Relaxed crystal structures

Mg3CdO4 (Pm-3m), relaxed in r2SCAN:
{"group": "Pm-3m", "cell": {"a": 4.384}, "sites": [["Cd", "1a", 0, 0, 0], ["Mg", "3c", 0, 0.5, 0.5], ["O", "1b", 0.5, 0.5, 0.5], ["O", "3d", 0.5, 0, 0]]}

LiCdBeGaO4 (Pc), relaxed in r2SCAN:
{"group": "Pn", "cell": {"a": 6.415, "b": 5.316, "c": 5.021, "beta": 89.71}, "sites": [["Li", "2a", 0.75, 0.3352, 0.99], ["Be", "2a", 0.0012, 0.1895, 0.4965], ["Cd", "2a", 0.0029, 0.8439, 0.9871], ["Ga", "2a", 0.2542, 0.3326, 0.9927], ["O", "2a", 0.208, 0.3181, 0.3583], ["O", "2a", 0.7963, 0.3398, 0.3808], ["O", "2a", 0.0145, 0.2244, 0.8226], ["O", "2a", 0.9857, 0.8751, 0.4285]]}

LiMgCdGaO4 (Pc), relaxed in r2SCAN:
{"group": "Pn", "cell": {"a": 6.684, "b": 5.63, "c": 5.221, "beta": 89.92}, "sites": [["Li", "2a", 0.75, 0.3322, 0.99], ["Mg", "2a", 0.2515, 0.3347, 0.9895], ["Cd", "2a", 0.0012, 0.8319, 0.9858], ["Ga", "2a", -0.0006, 0.1799, 0.4939], ["O", "2a", 0.2223, 0.3341, 0.3638], ["O", "2a", 0.7784, 0.3396, 0.3676], ["O", "2a", 0.0042, 0.2022, 0.8489], ["O", "2a", 0.9926, 0.857, 0.4124]]}

LiMgCdAlO4 (Pc), relaxed in r2SCAN:
{"group": "Pn", "cell": {"a": 6.6, "b": 5.559, "c": 5.164, "beta": 89.9}, "sites": [["Li", "2a", 0.75, 0.3325, 0.99], ["Mg", "2a", 0.252, 0.3349, 0.9894], ["Cd", "2a", 0.0013, 0.8348, 0.9853], ["Al", "2a", -0.0005, 0.1805, 0.4946], ["O", "2a", 0.2152, 0.3273, 0.3669], ["O", "2a", 0.7857, 0.3343, 0.3726], ["O", "2a", 0.0044, 0.2061, 0.8359], ["O", "2a", 0.9918, 0.8685, 0.4165]]}

Li2CdGeO4 (Pc), relaxed in r2SCAN:
{"group": "Pn", "cell": {"a": 6.459, "b": 5.68, "c": 5.167, "beta": 89.72}, "sites": [["Li", "2a", 0, 0.8469, 0.995], ["Li", "2a", 0.7479, 0.3148, 0.9955], ["Cd", "2a", 0.254, 0.3422, 0.9902], ["Ge", "2a", -0.0001, 0.1626, 0.4989], ["O", "2a", 0.2237, 0.3316, 0.4188], ["O", "2a", 0.7717, 0.2926, 0.3738], ["O", "2a", 0.9833, 0.1604, 0.84], ["O", "2a", 0.0174, 0.8747, 0.3741]]}

LiMgCdGaO4 (P2/m), relaxed in r2SCAN:
{"group": "P2/m", "cell": {"a": 5.216, "b": 3.031, "c": 5.486, "beta": 109.24}, "sites": [["Cd", "1a", 0, 0, 0], ["Li", "1e", 0.5, 0.5, 0], ["Ga", "1f", 0, 0.5, 0.5], ["Mg", "1g", 0.5, 0, 0.5], ["O", "2m", 0.2356, 0, 0.7162], ["O", "2n", 0.2523, 0.5, 0.2919]]}
